Relaxed structures from a DFT study of a Ge dangling bond (backed by two Si and one Ge) near the interface of SiO2 on relaxed Si0.5Ge0.5(001)

They can include metastable forms and reference structures, such as a clean host or a free molecule. Learned potentials proposed many of the starting structures, and made any amorphous part.

A reaction's end (Ge47H5O72Si89, net moment 1 μB), relaxed in r2SCAN under constraints:
213
Lattice="11.1006 0 0 0 11.1006 0 0.0499 0.6202 30.3851" pbc="T T T"
O 10.441 5.543 0.127
O 10.956 0.37 0.327
O 5.372 9.189 0.414
O 3.533 10.966 0.449
Ge 6.643 1.163 0.531
Ge 1.685 7.328 0.487
Si 4.698 4.786 0.706
Si 6.618 6.304 0.74
Si 0.965 1.479 0.801
Si 9.93 10.282 0.814
Si 9.524 4.452 0.907
Si 5.855 8.306 1.714
Si 2.712 0.329 1.826
Ge 5.629 2.936 1.923
Si 2.854 5.745 1.882
Ge 0.108 8.573 1.931
Si 8.235 0.167 2.054
Ge 10.978 3.042 2.109
Si 8.197 5.653 2.325
Ge 4.236 7.187 3.233
Ge 4.128 1.593 3.295
Si 1.459 4.386 3.311
Si 6.982 9.744 3.305
Si 1.535 9.902 3.304
Ge 9.734 7.18 3.353
Ge 9.601 1.577 3.463
Si 6.938 4.171 3.553
Ge 5.535 11.183 4.648
Ge 0.04 0.129 4.7
Si 2.789 2.996 4.712
Ge 0.037 5.721 4.722
Ge 5.513 5.682 4.741
Si 2.861 8.537 4.701
Si 8.373 8.527 4.77
Si 8.329 2.923 4.929
Ge 1.435 1.567 6.099
Si 4.117 4.337 6.146
Ge 1.465 7.13 6.097
Ge 6.996 7.08 6.11
Si 4.164 9.883 6.121
Si 9.731 9.888 6.136
Ge 6.935 1.461 6.158
Si 9.739 4.351 6.16
Ge 0.043 2.972 7.521
Ge 5.55 2.953 7.51
Si 2.769 5.698 7.518
Si 8.349 5.689 7.523
Ge 0.043 8.525 7.516
Ge 5.587 8.524 7.495
Si 2.794 11.243 7.495
Si 8.351 11.21 7.53
Ge 4.138 1.548 8.911
Ge 9.714 1.546 8.895
Si 1.432 4.334 8.915
Si 6.99 4.311 8.896
Ge 4.157 7.107 8.88
Ge 9.704 7.106 8.904
Si 1.449 9.888 8.91
Si 6.988 9.869 8.909
Si 2.797 2.979 10.29
Si 8.362 2.956 10.279
Ge 5.563 5.683 10.269
Ge 11.102 5.669 10.295
Si 2.808 8.51 10.287
Si 8.328 8.513 10.284
Ge 0.035 11.245 10.305
Ge 5.585 11.246 10.295
Si 9.688 9.87 11.647
Ge 1.453 1.588 11.703
Ge 7.01 1.575 11.696
Si 4.154 4.334 11.671
Si 9.699 4.301 11.691
Ge 1.44 7.07 11.668
Ge 6.966 7.1 11.675
Si 4.176 9.873 11.666
Si 8.316 5.665 13.036
Ge 11.075 8.475 12.996
Si 2.849 11.257 13.036
Ge 0.034 2.997 13.121
Ge 5.604 3.042 13.065
Si 2.776 5.64 13.084
Ge 5.543 8.501 13.087
Si 8.372 11.235 13.064
Si 1.394 9.878 14.275
Ge 4.26 1.575 14.431
Ge 9.711 6.997 14.416
Si 7.029 9.839 14.422
Ge 9.707 1.57 14.48
Si 6.941 4.442 14.518
Ge 4.077 7.083 14.47
Si 1.456 4.314 14.573
Si 2.627 8.514 15.731
Si 8.324 3.029 15.811
Si 8.387 8.456 15.775
Ge 0.083 11.209 15.779
Ge 5.714 11.235 15.82
Si 2.827 2.86 15.904
Ge 0.055 5.736 15.971
Ge 5.514 5.833 15.967
Ge 3.749 10.246 16.872
Si 2.009 0.839 16.982
Si 10.192 9.4 16.96
Si 0.837 7.751 17.097
Si 7.134 1.557 17.161
Ge 9.819 4.154 17.335
Si 4.221 4.257 17.254
Si 6.953 7.311 17.273
H 10.81 3.084 17.813
O 8.366 0.914 18.073
O 7.631 6.191 18.233
O 6.379 8.456 18.317
H 3.938 9.863 18.332
Si 5.496 2.629 18.419
O 3.272 5.069 18.373
O 9.795 9.83 18.507
O 1.826 0.733 18.644
O 1.06 7.653 18.747
O 4.325 1.55 18.83
Si 8.8 5.458 19.07
Si 8.909 10.992 19.202
O 0.868 5.188 19.534
Si 2.886 1.544 19.567
O 2.217 2.996 19.628
Si 2.352 4.577 19.618
O 9.83 6.608 19.596
O 6.175 3.103 19.815
Si 0.329 6.688 19.822
Si 6.549 9.087 19.802
O 7.585 10.321 19.857
O 9.844 0.666 20.295
O 5.102 9.611 20.344
O 8.108 4.774 20.377
Si 6.669 4.21 20.867
O 5.544 5.372 20.91
O 7.064 7.959 20.866
O 2.959 4.993 21.048
O 3.155 1.02 21.057
O 3.876 7.41 21.096
O 0.664 7.142 21.331
Si 4.174 5.894 21.573
Si 4.308 8.894 21.571
Si 10.402 11.393 21.777
O 3.012 9.72 22.039
O 9.899 9.877 21.997
O 0.902 11.396 22.041
Si 2.5 11.249 22.239
O 6.818 3.474 22.285
Si 6.829 7.94 22.474
O 5.409 8.692 22.768
O 9.737 1.272 22.865
Si 0.525 6.896 22.918
O 6.834 6.429 23.031
O 4.185 5.784 23.187
O 10.995 5.453 23.273
O 7.995 8.673 23.271
Si 9.528 9.101 23.354
O 1.951 7.055 23.644
O 10.605 7.946 23.57
O 3.04 0.64 23.682
Si 6.499 3.047 23.806
O 5.091 2.277 23.928
Si 9.214 1.967 24.221
O 9.699 3.481 24.182
O 7.603 1.968 24.277
Si 3.194 6.321 24.355
Si 10.07 4.989 24.517
Si 7.137 5.913 24.542
O 9.577 10.035 24.634
Si 3.992 1.417 24.74
O 6.54 4.411 24.699
O 8.739 5.883 24.704
O 2.732 5.058 25.233
O 3.932 7.397 25.3
O 3.067 2.472 25.53
O 9.774 1.28 25.577
O 6.506 6.972 25.602
O 4.677 11.529 25.841
O 10.882 5.074 25.904
Si 10.134 10.836 25.878
O 0.639 10.656 26.018
Si 3.14 3.897 26.268
Si 5.172 7.572 26.326
O 5.243 9.131 26.766
O 4.586 4.17 26.932
Si 4.487 10.529 27.116
H 7.206 1.931 27.231
O 9.453 10.243 27.225
O 2.895 10.292 27.307
Si 1.424 10.913 27.416
O 2.131 3.874 27.504
Si 10.605 5.034 27.488
O 1.36 1.389 27.705
O 4.945 6.684 27.661
O 9.1 5.548 27.817
O 10.793 3.519 28.075
Si 5.143 5.134 28.101
O 0.565 6.052 28.183
Si 1.169 2.867 28.295
O 6.693 4.705 28.255
O 5.005 11.142 28.542
Si 10.141 9.697 28.584
O 0.605 10.16 28.593
O 10.189 8.1 28.751
Si 7.968 5.391 28.958
Si 0.159 7.048 29.398
O 4.399 4.961 29.53
O 7.441 6.791 29.634
H 7.415 2.297 29.677
O 1.582 2.848 29.849
O 9.316 10.325 29.817
O 8.577 4.437 30.138
Si 5.049 11.264 30.182
H 2.766 8.948 30.354

A reaction's end (Ge47H5O72Si89, net moment 1 μB), relaxed in r2SCAN:
213
Lattice="11.1006 0 0 0 11.1006 0 0.0499 0.6202 30.3851" pbc="T T T"
O 10.404 5.535 0.119
O 10.969 0.371 0.33
O 5.412 9.207 0.402
Ge 1.667 7.323 0.491
O 3.549 10.969 0.45
Ge 6.65 1.216 0.563
Si 4.687 4.796 0.72
Si 6.617 6.301 0.747
Si 0.977 1.481 0.809
Si 9.934 10.292 0.816
Si 9.512 4.433 0.915
Si 5.87 8.318 1.708
Si 2.724 0.328 1.828
Si 2.847 5.756 1.893
Ge 0.103 8.579 1.939
Ge 5.621 2.959 1.956
Si 8.242 0.192 2.054
Ge 10.987 3.044 2.117
Si 8.195 5.649 2.333
Ge 4.242 7.201 3.233
Ge 4.126 1.588 3.311
Si 1.461 4.392 3.322
Si 6.988 9.757 3.303
Si 1.539 9.905 3.308
Ge 9.733 7.18 3.359
Ge 9.609 1.584 3.474
Si 6.936 4.184 3.578
Ge 0.047 0.133 4.708
Si 2.787 3.001 4.725
Ge 0.037 5.726 4.731
Si 2.866 8.543 4.707
Ge 5.544 11.186 4.655
Ge 5.511 5.698 4.754
Si 8.375 8.532 4.773
Si 8.333 2.928 4.94
Ge 1.436 1.571 6.112
Ge 1.47 7.135 6.103
Ge 6.998 7.091 6.122
Si 4.169 9.889 6.129
Si 9.735 9.89 6.141
Ge 6.94 1.465 6.169
Si 4.118 4.343 6.154
Si 9.741 4.357 6.171
Ge 0.044 2.977 7.533
Ge 5.553 2.959 7.518
Si 2.771 5.702 7.527
Si 8.351 5.696 7.532
Ge 0.047 8.53 7.523
Ge 5.589 8.532 7.507
Si 2.799 11.248 7.504
Si 8.356 11.213 7.538
Ge 9.716 1.548 8.905
Ge 4.143 1.554 8.919
Si 1.435 4.339 8.925
Si 6.993 4.316 8.905
Ge 4.16 7.111 8.889
Ge 9.709 7.111 8.912
Si 1.453 9.892 8.918
Si 6.992 9.874 8.919
Si 2.801 2.983 10.299
Si 8.365 2.96 10.287
Ge 5.566 5.688 10.278
Ge 11.105 5.673 10.304
Si 2.811 8.514 10.295
Si 8.332 8.518 10.293
Ge 0.039 11.248 10.313
Ge 5.589 11.252 10.304
Ge 1.457 1.591 11.711
Ge 7.013 1.58 11.706
Si 4.158 4.338 11.68
Si 9.703 4.304 11.699
Ge 1.444 7.074 11.677
Ge 6.97 7.104 11.683
Si 4.18 9.877 11.674
Si 9.693 9.874 11.656
Si 8.32 5.668 13.044
Ge 11.079 8.479 13.005
Si 2.853 11.26 13.045
Ge 0.038 3 13.129
Ge 5.608 3.046 13.074
Si 2.78 5.644 13.093
Ge 5.547 8.505 13.095
Si 8.376 11.239 13.072
Si 1.398 9.881 14.284
Ge 4.264 1.579 14.439
Ge 9.715 6.999 14.424
Si 7.033 9.842 14.43
Ge 9.712 1.573 14.489
Si 6.946 4.446 14.527
Ge 4.082 7.086 14.48
Si 1.461 4.316 14.581
Si 2.631 8.516 15.74
Si 8.328 3.032 15.819
Si 8.391 8.457 15.782
Ge 0.087 11.211 15.788
Ge 5.718 11.238 15.828
Si 2.831 2.863 15.913
Ge 0.059 5.738 15.98
Ge 5.519 5.836 15.977
Ge 3.754 10.249 16.88
Si 2.014 0.841 16.99
Si 10.196 9.4 16.967
Si 0.842 7.752 17.106
Si 7.139 1.559 17.168
Ge 9.825 4.156 17.344
Si 4.227 4.259 17.264
Si 6.959 7.313 17.283
H 10.816 3.085 17.821
O 8.371 0.913 18.078
O 7.639 6.193 18.242
O 6.385 8.456 18.329
H 3.944 9.866 18.341
Si 5.501 2.63 18.428
O 3.281 5.07 18.385
O 9.797 9.826 18.514
O 1.831 0.735 18.652
O 4.331 1.55 18.836
O 1.064 7.654 18.756
Si 8.806 5.458 19.08
Si 8.913 10.991 19.207
O 0.876 5.188 19.543
Si 2.892 1.544 19.575
O 2.225 2.997 19.639
Si 2.36 4.578 19.629
O 9.837 6.607 19.609
O 6.177 3.104 19.825
Si 0.336 6.687 19.832
Si 6.555 9.088 19.813
O 7.59 10.324 19.866
O 9.853 0.663 20.296
O 8.113 4.773 20.385
O 5.109 9.611 20.355
Si 6.675 4.209 20.877
O 5.551 5.372 20.922
O 7.071 7.962 20.879
O 3.161 1.018 21.063
O 2.966 4.993 21.059
O 3.883 7.41 21.106
O 0.673 7.139 21.341
Si 4.181 5.895 21.584
Si 4.314 8.894 21.582
Si 10.408 11.389 21.779
O 3.018 9.719 22.049
O 9.905 9.873 22
O 0.908 11.394 22.046
Si 2.506 11.249 22.246
O 6.824 3.472 22.295
Si 6.836 7.942 22.486
O 5.415 8.692 22.78
O 9.739 1.268 22.863
Si 0.536 6.896 22.929
O 6.842 6.431 23.043
O 4.192 5.787 23.199
O 11.012 5.452 23.291
O 8.001 8.678 23.283
Si 9.536 9.102 23.359
O 10.609 7.943 23.576
O 3.045 0.642 23.688
O 1.961 7.064 23.655
Si 6.507 3.045 23.816
O 5.097 2.278 23.938
Si 9.22 1.966 24.218
O 9.695 3.483 24.167
O 7.609 1.962 24.284
Si 3.2 6.323 24.366
Si 10.076 4.983 24.524
Si 7.147 5.912 24.553
O 9.595 10.038 24.637
Si 3.997 1.417 24.748
O 6.553 4.408 24.71
O 8.749 5.885 24.712
O 2.73 5.059 25.238
O 3.941 7.393 25.317
O 3.071 2.473 25.536
O 9.796 1.285 25.571
O 6.516 6.969 25.614
O 4.68 11.526 25.846
O 10.876 5.045 25.918
Si 10.154 10.841 25.879
O 0.657 10.658 26.026
Si 3.136 3.898 26.273
Si 5.183 7.571 26.34
O 5.256 9.131 26.778
O 4.579 4.175 26.943
Si 4.498 10.53 27.125
O 9.466 10.257 27.227
O 2.908 10.283 27.322
H 7.658 1.607 27.382
Si 1.438 10.906 27.428
H 7.221 2.189 27.531
O 2.124 3.873 27.506
Si 10.597 5.01 27.502
O 1.378 1.381 27.724
O 4.959 6.684 27.678
O 9.088 5.511 27.831
O 10.795 3.5 28.094
Si 5.136 5.131 28.118
O 0.549 6.041 28.191
Si 1.177 2.86 28.307
O 6.678 4.676 28.278
O 5.018 11.156 28.544
Si 10.146 9.698 28.586
O 0.613 10.149 28.598
O 10.18 8.099 28.746
Si 7.96 5.355 28.976
Si 0.138 7.039 29.402
O 4.386 4.966 29.545
O 7.442 6.761 29.646
O 9.324 10.33 29.82
O 1.597 2.852 29.86
O 8.563 4.394 30.156
Si 5.07 11.284 30.182
H 2.748 8.938 30.347

A reaction's end (Ge47H5O72Si89, net moment 1 μB), relaxed in r2SCAN:
213
Lattice="11.1006 0 0 0 11.1006 0 0.0499 0.6202 30.3851" pbc="T T T"
O 10.475 5.485 0.124
O 10.962 0.372 0.337
Ge 1.696 7.326 0.515
O 5.454 9.244 0.453
O 3.449 10.833 0.472
Si 4.719 4.835 0.741
Si 0.979 1.472 0.814
Si 6.648 6.34 0.776
Si 9.517 4.433 0.91
Si 9.935 10.302 0.851
Si 5.899 8.342 1.749
Si 2.698 0.291 1.852
Ge 5.657 2.929 1.905
Si 2.874 5.767 1.924
Ge 0.118 8.576 1.958
Ge 10.996 3.04 2.12
Si 8.362 0.164 2.233
Si 8.229 5.658 2.341
Ge 4.155 1.576 3.278
Si 1.479 4.387 3.327
Ge 4.272 7.206 3.261
Ge 9.757 7.178 3.383
Si 7.008 9.758 3.355
Si 1.543 9.89 3.35
Si 6.981 4.151 3.549
Ge 9.701 1.589 3.562
Si 2.821 2.985 4.713
Ge 0.06 5.717 4.748
Ge 5.547 5.667 4.746
Si 2.888 8.534 4.737
Ge 5.55 11.191 4.675
Ge 0.106 0.119 4.786
Si 8.398 8.519 4.808
Si 8.36 2.927 4.964
Ge 1.496 1.571 6.148
Ge 1.488 7.125 6.124
Ge 7.022 7.064 6.136
Ge 6.957 1.462 6.182
Si 4.142 4.331 6.152
Si 9.762 4.356 6.194
Si 4.188 9.885 6.152
Si 9.753 9.882 6.173
Ge 0.07 2.968 7.545
Ge 5.57 2.952 7.53
Si 2.792 5.687 7.535
Ge 0.066 8.517 7.548
Ge 5.609 8.513 7.515
Si 2.833 11.241 7.542
Si 8.372 5.685 7.559
Si 8.367 11.207 7.557
Ge 4.17 1.549 8.946
Ge 9.734 1.542 8.916
Si 1.453 4.331 8.938
Si 7.007 4.306 8.922
Ge 4.175 7.1 8.899
Ge 9.723 7.103 8.935
Si 1.47 9.885 8.938
Si 7.005 9.861 8.932
Si 8.378 2.949 10.301
Si 2.814 2.974 10.314
Ge 0.018 5.662 10.318
Ge 5.577 5.678 10.291
Si 2.825 8.501 10.308
Si 8.343 8.509 10.309
Ge 0.05 11.24 10.328
Ge 5.607 11.239 10.323
Ge 1.465 1.584 11.725
Ge 7.029 1.569 11.72
Si 4.166 4.331 11.693
Si 9.711 4.296 11.711
Ge 1.452 7.065 11.688
Ge 6.978 7.096 11.696
Si 4.189 9.868 11.685
Si 9.702 9.867 11.67
Ge 11.085 8.468 13.015
Ge 0.042 2.991 13.141
Ge 5.615 3.034 13.081
Si 2.782 5.634 13.103
Si 8.325 5.659 13.056
Ge 5.552 8.495 13.106
Si 2.857 11.249 13.054
Si 8.384 11.229 13.087
Si 1.4 9.873 14.293
Ge 4.267 1.568 14.445
Ge 9.718 6.992 14.436
Si 7.037 9.833 14.44
Ge 9.714 1.566 14.501
Si 6.946 4.435 14.534
Ge 4.078 7.08 14.484
Si 1.46 4.309 14.591
Si 2.63 8.508 15.749
Si 8.325 3.022 15.829
Si 8.39 8.448 15.793
Ge 0.085 11.201 15.796
Ge 5.717 11.227 15.834
Si 2.828 2.849 15.915
Ge 0.058 5.73 15.993
Ge 5.509 5.823 15.974
Ge 3.753 10.241 16.886
Si 2.011 0.829 16.994
Si 10.191 9.397 16.982
Si 0.838 7.749 17.115
Si 7.126 1.552 17.175
Si 4.209 4.254 17.263
Si 6.942 7.303 17.275
Ge 9.815 4.149 17.353
H 10.802 3.078 17.838
O 8.349 0.912 18.099
O 7.608 6.176 18.234
O 6.36 8.447 18.315
H 3.94 9.863 18.348
Si 5.485 2.63 18.426
O 3.242 5.064 18.369
O 9.793 9.835 18.526
O 1.824 0.717 18.655
O 1.059 7.654 18.766
O 4.315 1.557 18.854
Si 8.784 5.46 19.074
Si 8.891 10.985 19.223
O 0.839 5.187 19.538
Si 2.87 1.543 19.58
O 2.184 2.99 19.62
Si 2.321 4.571 19.612
O 9.81 6.623 19.578
O 6.187 3.108 19.808
Si 0.305 6.689 19.828
Si 6.528 9.07 19.803
O 7.569 10.299 19.866
O 9.81 0.656 20.331
O 5.084 9.595 20.348
O 8.097 4.793 20.391
Si 6.656 4.219 20.866
O 5.514 5.365 20.898
O 7.038 7.93 20.857
O 2.931 4.98 21.042
O 3.132 1.028 21.074
O 3.838 7.401 21.096
O 0.61 7.137 21.343
Si 4.144 5.883 21.565
Si 4.285 8.88 21.574
Si 10.377 11.381 21.809
O 9.875 9.868 22.039
O 0.88 11.382 22.042
O 3.003 9.723 22.05
Si 2.477 11.248 22.249
O 6.802 3.477 22.28
Si 6.804 7.903 22.463
O 5.387 8.657 22.765
O 9.729 1.255 22.911
Si 0.48 6.881 22.928
O 6.816 6.391 23.017
O 4.154 5.761 23.178
O 10.948 5.438 23.281
O 7.967 8.632 23.262
Si 9.489 9.081 23.384
O 1.916 7.033 23.63
O 10.578 7.936 23.604
O 2.993 0.647 23.698
Si 6.464 3.039 23.791
O 5.056 2.267 23.889
O 9.686 3.455 24.238
O 7.563 1.96 24.268
Si 9.173 1.95 24.254
Si 3.163 6.311 24.34
Si 10.045 4.973 24.541
Si 7.107 5.888 24.537
Si 3.964 1.43 24.733
O 6.498 4.392 24.698
O 8.705 5.854 24.723
O 9.479 9.998 24.679
O 2.709 5.069 25.249
O 3.902 7.407 25.256
O 3.071 2.502 25.535
O 9.671 1.249 25.626
O 6.472 6.958 25.578
O 4.653 11.552 25.836
O 10.873 5.083 25.917
Si 10.044 10.807 25.915
O 0.551 10.651 26.015
Si 3.137 3.918 26.286
Si 5.14 7.583 26.278
O 5.223 9.146 26.674
O 4.574 4.22 26.957
Si 4.423 10.502 27.061
O 2.827 10.261 27.202
O 9.4 10.209 27.277
Si 1.375 10.908 27.387
O 2.13 3.872 27.522
Si 10.622 5.053 27.506
O 4.895 6.746 27.639
O 1.343 1.387 27.683
O 9.128 5.585 27.848
O 10.801 3.538 28.102
Si 5.13 5.21 28.106
O 6.696 4.83 28.213
O 0.59 6.079 28.18
Si 1.169 2.858 28.301
O 4.89 11.024 28.528
Si 10.123 9.691 28.63
O 0.583 10.169 28.592
O 10.19 8.098 28.82
Si 7.973 5.449 28.967
H 5.56 2.838 29.241
Si 0.177 7.038 29.424
O 4.408 5.08 29.551
O 7.467 6.844 29.669
H 7.702 1.907 29.91
O 1.601 2.815 29.851
O 9.311 10.329 29.869
O 8.535 4.456 30.145
Si 4.959 11.225 30.153
Ge 6.266 2.079 30.373
H 2.773 8.937 30.359

A reaction's end (Ge47H5O72Si89, net moment 1 μB), relaxed in r2SCAN:
213
Lattice="11.1006 0 0 0 11.1006 0 0.0499 0.6202 30.3851" pbc="T T T"
O 10.406 5.535 0.118
O 10.97 0.371 0.329
O 5.412 9.207 0.401
O 3.55 10.97 0.449
Ge 1.668 7.323 0.489
Ge 6.65 1.216 0.561
Si 4.687 4.796 0.719
Si 6.617 6.301 0.746
Si 0.977 1.481 0.807
Si 9.935 10.292 0.814
Si 9.514 4.433 0.914
Si 5.87 8.318 1.707
Si 2.724 0.328 1.827
Si 2.848 5.756 1.891
Ge 0.104 8.579 1.937
Ge 5.622 2.959 1.954
Si 8.243 0.192 2.052
Ge 10.988 3.044 2.116
Si 8.196 5.649 2.332
Ge 4.242 7.201 3.231
Ge 4.127 1.588 3.309
Si 1.462 4.392 3.32
Si 6.989 9.757 3.301
Si 1.54 9.905 3.307
Ge 9.734 7.18 3.357
Ge 9.609 1.584 3.472
Si 6.937 4.184 3.576
Ge 0.047 0.133 4.706
Si 2.788 3.001 4.723
Ge 0.038 5.726 4.729
Si 2.867 8.543 4.706
Ge 5.545 11.187 4.654
Ge 5.512 5.698 4.752
Si 8.375 8.532 4.771
Si 8.333 2.929 4.939
Ge 1.437 1.571 6.11
Ge 1.471 7.135 6.101
Ge 6.999 7.091 6.12
Si 4.17 9.889 6.127
Si 9.736 9.89 6.139
Ge 6.94 1.465 6.167
Si 4.119 4.344 6.152
Si 9.742 4.357 6.169
Ge 0.045 2.978 7.531
Ge 5.554 2.959 7.516
Si 2.771 5.702 7.525
Si 8.352 5.696 7.53
Ge 0.048 8.53 7.521
Ge 5.59 8.532 7.505
Si 2.799 11.249 7.503
Si 8.357 11.213 7.536
Ge 9.717 1.548 8.903
Ge 4.144 1.554 8.917
Si 1.436 4.339 8.923
Si 6.994 4.316 8.903
Ge 4.161 7.111 8.887
Ge 9.709 7.111 8.911
Si 1.454 9.892 8.916
Si 6.993 9.874 8.918
Si 2.802 2.983 10.297
Si 8.366 2.96 10.286
Ge 5.567 5.688 10.276
Ge 11.106 5.674 10.302
Si 2.812 8.514 10.294
Si 8.333 8.518 10.291
Ge 0.04 11.249 10.312
Ge 5.59 11.252 10.302
Ge 1.458 1.592 11.71
Ge 7.014 1.58 11.705
Si 4.159 4.338 11.678
Si 9.704 4.304 11.697
Ge 1.445 7.074 11.675
Ge 6.971 7.104 11.682
Si 4.181 9.877 11.672
Si 9.694 9.874 11.654
Si 8.321 5.668 13.042
Ge 11.08 8.479 13.003
Si 2.853 11.26 13.043
Ge 0.039 3 13.127
Ge 5.609 3.046 13.073
Si 2.781 5.644 13.091
Ge 5.548 8.505 13.094
Si 8.377 11.239 13.07
Si 1.399 9.881 14.282
Ge 4.265 1.579 14.437
Ge 9.716 6.999 14.423
Si 7.034 9.842 14.428
Ge 9.713 1.573 14.487
Si 6.947 4.446 14.526
Ge 4.083 7.086 14.478
Si 1.462 4.317 14.58
Si 2.632 8.516 15.738
Si 8.329 3.032 15.817
Si 8.392 8.457 15.781
Ge 0.088 11.211 15.786
Ge 5.719 11.238 15.826
Si 2.832 2.863 15.911
Ge 0.06 5.738 15.978
Ge 5.52 5.836 15.975
Ge 3.754 10.249 16.878
Si 2.014 0.841 16.988
Si 10.197 9.4 16.965
Si 0.843 7.752 17.104
Si 7.14 1.559 17.166
Ge 9.825 4.156 17.342
Si 4.228 4.259 17.262
Si 6.96 7.313 17.281
H 10.817 3.085 17.819
O 8.372 0.913 18.076
O 7.639 6.193 18.24
O 6.385 8.456 18.327
H 3.944 9.866 18.339
Si 5.502 2.63 18.426
O 3.281 5.07 18.383
O 9.798 9.826 18.512
O 1.831 0.735 18.65
O 4.331 1.55 18.834
O 1.065 7.654 18.754
Si 8.807 5.458 19.078
Si 8.914 10.991 19.205
O 0.877 5.188 19.541
Si 2.893 1.544 19.573
O 2.226 2.997 19.637
Si 2.361 4.578 19.627
O 9.838 6.607 19.607
O 6.178 3.104 19.823
Si 0.337 6.687 19.83
Si 6.556 9.088 19.811
O 7.59 10.324 19.864
O 9.854 0.663 20.295
O 8.114 4.774 20.383
O 5.109 9.611 20.353
Si 6.675 4.209 20.875
O 5.552 5.373 20.92
O 7.072 7.962 20.877
O 3.162 1.018 21.061
O 2.967 4.994 21.057
O 3.883 7.411 21.105
O 0.674 7.139 21.339
Si 4.181 5.895 21.582
Si 4.315 8.894 21.58
Si 10.409 11.389 21.777
O 3.019 9.719 22.047
O 9.906 9.873 21.998
O 0.909 11.394 22.044
Si 2.507 11.249 22.244
O 6.824 3.473 22.293
Si 6.837 7.942 22.484
O 5.416 8.692 22.778
O 9.74 1.268 22.862
Si 0.536 6.896 22.927
O 6.843 6.431 23.041
O 4.193 5.787 23.197
O 11.012 5.452 23.288
O 8.002 8.678 23.281
Si 9.536 9.101 23.357
O 10.61 7.943 23.574
O 3.045 0.643 23.686
O 1.962 7.064 23.653
Si 6.508 3.045 23.814
O 5.098 2.279 23.937
Si 9.221 1.966 24.216
O 9.697 3.483 24.167
O 7.61 1.962 24.28
Si 3.201 6.323 24.364
Si 10.076 4.984 24.522
Si 7.147 5.912 24.551
O 9.596 10.038 24.635
Si 3.998 1.417 24.746
O 6.553 4.408 24.708
O 8.75 5.885 24.71
O 2.731 5.058 25.236
O 3.942 7.392 25.316
O 3.071 2.472 25.535
O 9.793 1.284 25.571
O 6.516 6.969 25.612
O 4.68 11.526 25.844
O 10.877 5.047 25.916
Si 10.153 10.841 25.878
O 0.657 10.659 26.024
Si 3.137 3.897 26.272
Si 5.183 7.57 26.338
O 5.256 9.13 26.777
O 4.58 4.175 26.942
Si 4.498 10.529 27.123
O 9.466 10.255 27.225
H 7.613 1.619 27.312
O 2.908 10.283 27.319
Si 1.438 10.906 27.426
H 7.198 2.195 27.533
O 2.125 3.873 27.505
Si 10.598 5.011 27.5
O 1.379 1.381 27.723
O 4.96 6.684 27.676
O 9.089 5.512 27.829
O 10.796 3.5 28.091
Si 5.136 5.131 28.117
O 0.55 6.041 28.189
Si 1.177 2.861 28.305
O 6.679 4.676 28.277
O 5.018 11.155 28.542
Si 10.146 9.698 28.584
O 0.613 10.149 28.596
O 10.181 8.099 28.746
Si 7.96 5.355 28.974
Si 0.139 7.04 29.401
O 4.387 4.967 29.543
O 7.443 6.761 29.644
O 9.325 10.33 29.818
O 1.597 2.853 29.858
O 8.564 4.394 30.154
Si 5.07 11.284 30.18
H 2.749 8.938 30.345
